Zn2Ga2Sn2Bi5Sb (C2)

Zn2Ga2Sn2Bi5Sb was derived from ZnGaSnSb3 (Imm2; itself a constructed crystal) by replacing 83.3% of the Sb by Bi in an ordered pattern.

The geometry is from r2SCAN (our DFT code, 500 eV cutoff) under symmetry constraints. Values from the hybrid HSE06 (our DFT code) and PBEsol (our DFT code) follow a separate relaxation.

Computing times, on virtual CPUs of a shared AMD EPYC server
Method | k-points | One run
r2SCAN (our DFT code) | 5×5×5 | 2.2 min on 2 CPUs
PBEsol (our DFT code) | 5×5×5 | 2.6 min on 1 CPU
v2-sregTM (VASP) | 5×5×5 | not given
HSE06 (our DFT code) | 5×5×5 | 1.7 min on 12 CPUs
One run is the wall time to compute the 12-atom cell from scratch, at fixed geometry with those k-points, plus any analysis of its bands, orbitals and charges, which differs between methods.

HSE06 tends to make a metal's bands too wide and its moments too large, so a GGA is often nearer to measurement. The density of states is a broadened average over interpolated bands, and can be 20% or more from the value at the Fermi level itself.

data_Zn2Ga2Sn2Bi5Sb
_symmetry_space_group_name_H-M 'C2'
_symmetry_Int_Tables_number 5
_cell_length_a 6.46
_cell_length_b 19.177
_cell_length_c 6.463
_cell_angle_alpha 90
_cell_angle_beta 90.6
_cell_angle_gamma 90
loop_
_atom_site_label
_atom_site_fract_x
_atom_site_fract_y
_atom_site_fract_z
Zn1 0.2594 0.2477 0.2401
Ga1 0.25 0.598 0.2474
Sn1 0.2486 0.4194 0.7469
Bi1 0 0.5169 0.5
Bi2 0 0.0148 0
Bi3 0 0.8253 0.5
Bi4 0 0.326 0
Bi5 0 0.1788 0.5
Sb1 0 0.6734 0

Formation energy (eV/atom): r2SCAN gives 0.019, HSE06 gives 0.002, PBEsol gives 0.087
Volume per atom (Å³): r2SCAN gives 33.36, HSE06 gives 33.42, PBEsol gives 32.85
Bulk modulus (GPa): PBEsol gives 41
Density of states within 0.4 eV of E_F (states/eV per atom): r2SCAN gives 0.14, HSE06 gives 0.10, PBEsol gives 0.18
Shear modulus (GPa): PBEsol gives 18
Debye temperature from elasticity (K): PBEsol gives 165

It has no band gap in r2SCAN. It has none in HSE06 either.

At 0 K, r2SCAN finds no imaginary vibration at the zone centre.